Relaxed structures: InAs0.625P0.375/In0.875Ga0.125As on In0.875Ga0.125As(001)

Each layer is strained to the substrate's lattice, and an alloy is one quasirandom cell.

Bulk InAs0.625P0.375, strained in its (001) plane (InAs0.625P0.375), relaxed in r2SCAN+rVV10:
{"group": "Pm", "cell": {"a": 8.531, "b": 8.531, "c": 11.97, "beta": 90.0}, "sites": [["As", "1a", 0.2513, 0, 0.9354], ["As", "1a", 0.2523, 0, 0.4396], ["As", "1a", 0.7478, 0, 0.4393], ["As", "1b", 0.2521, 0.5, 0.4399], ["As", "2c", 0.5018, 0.2518, 0.1854], ["As", "2c", 0.998, 0.2518, 0.1853], ["As", "2c", 0.9984, 0.2518, 0.69], ["In", "1a", 0.5004, 0, 0.5708], ["In", "1a", 0.5056, 0, 0.0601], ["In", "1a", 0.9941, 0, 0.0584], ["In", "1a", 0.9999, 0, 0.5646], ["In", "1b", 0.5002, 0.5, 0.0561], ["In", "1b", 0.5056, 0.5, 0.5669], ["In", "1b", 0.9944, 0.5, 0.5606], ["In", "1b", 0.9997, 0.5, 0.0545], ["In", "2c", 0.2506, 0.2503, 0.3115], ["In", "2c", 0.2554, 0.2556, 0.8116], ["In", "2c", 0.7449, 0.2503, 0.8154], ["In", "2c", 0.7493, 0.2558, 0.3155], ["P", "1a", 0.7484, 0, 0.935], ["P", "1b", 0.2515, 0.5, 0.9356], ["P", "1b", 0.7478, 0.5, 0.4397], ["P", "1b", 0.7485, 0.5, 0.9353], ["P", "2c", 0.5019, 0.2518, 0.6894]]}

A superlattice of the two layers (41 As, 3 Ga, 45 In and 7 P atoms), relaxed in r2SCAN:
96
Lattice="8.5305 0 0 0 8.5305 0 0 0 36.0528" pbc="T T T"
In 4.26 0.008 0.728
In 0.007 4.274 0.716
In 4.26 4.26 0.717
In 0.006 8.524 0.687
As 2.136 4.274 2.246
As 6.397 4.272 2.234
As 6.406 8.526 2.242
As 2.126 8.524 2.253
In 2.131 2.141 3.765
In 6.401 2.142 3.759
In 2.169 6.391 3.795
In 6.363 6.39 3.785
As -0.001 2.157 5.293
As 4.268 2.152 5.287
P 4.269 6.378 5.264
As 8.529 6.378 5.282
In 4.267 8.478 6.72
In 4.267 4.318 6.799
In 0 8.529 6.772
In 0 4.272 6.854
P 2.148 4.284 8.265
P 6.384 4.283 8.267
As 2.15 8.517 8.265
As 6.383 8.517 8.267
In 2.177 2.176 9.721
In 6.355 2.176 9.721
In 2.132 6.359 9.766
In 6.399 6.358 9.767
As 0 2.134 11.213
P 4.266 2.145 11.192
P 0 6.393 11.202
P 4.266 6.386 11.188
In 4.266 4.268 12.625
In 4.266 8.527 12.606
In 0 4.316 12.685
In 0 8.475 12.701
As 2.154 4.283 14.169
As 6.377 4.283 14.173
As 2.174 8.508 14.194
As 6.357 8.507 14.197
In 2.162 2.146 15.679
In 6.369 2.146 15.683
In 2.215 6.377 15.741
In 6.316 6.377 15.749
As 0.002 2.13 17.159
As 0.004 6.4 17.165
As 4.263 2.233 17.263
P 4.261 6.294 17.292
In 0.005 0.001 18.681
In 0.004 4.264 18.677
Ga 4.26 4.303 18.654
In 4.259 8.495 18.657
As 2.237 4.26 20.104
As 6.293 4.27 20.083
As 2.138 0.01 20.195
As 6.39 0 20.174
In 2.161 2.157 21.707
In 6.37 2.157 21.659
In 2.148 6.378 21.666
In 6.379 6.377 21.657
As 4.29 2.133 23.249
As 8.506 2.141 23.2
As 4.268 6.398 23.2
As 8.525 6.387 23.17
In 4.29 4.288 24.742
In 8.502 4.282 24.726
In 4.289 8.507 24.747
In 8.502 8.511 24.734
As 2.137 0.001 26.237
As 2.128 4.264 26.208
As 6.4 4.362 26.305
As 6.386 8.426 26.334
In 6.381 2.146 27.743
In 2.154 2.15 27.744
In 2.148 6.38 27.741
Ga 6.38 6.374 27.747
As 8.43 6.395 29.132
As 0.001 2.13 29.225
As 4.362 6.304 29.215
As 4.269 2.228 29.304
Ga 4.292 4.284 30.685
In 8.511 4.288 30.697
In 4.288 8.51 30.695
In 8.507 8.502 30.697
As 2.237 4.291 32.094
As 6.297 4.268 32.144
As 6.397 0 32.24
As 2.133 8.512 32.188
In 2.15 2.159 33.662
In 6.382 2.159 33.72
In 2.159 6.377 33.701
In 6.373 6.375 33.719
As 4.25 2.133 35.24
As 0.016 2.154 35.215
As 0.006 6.379 35.209
As 4.261 6.4 35.263
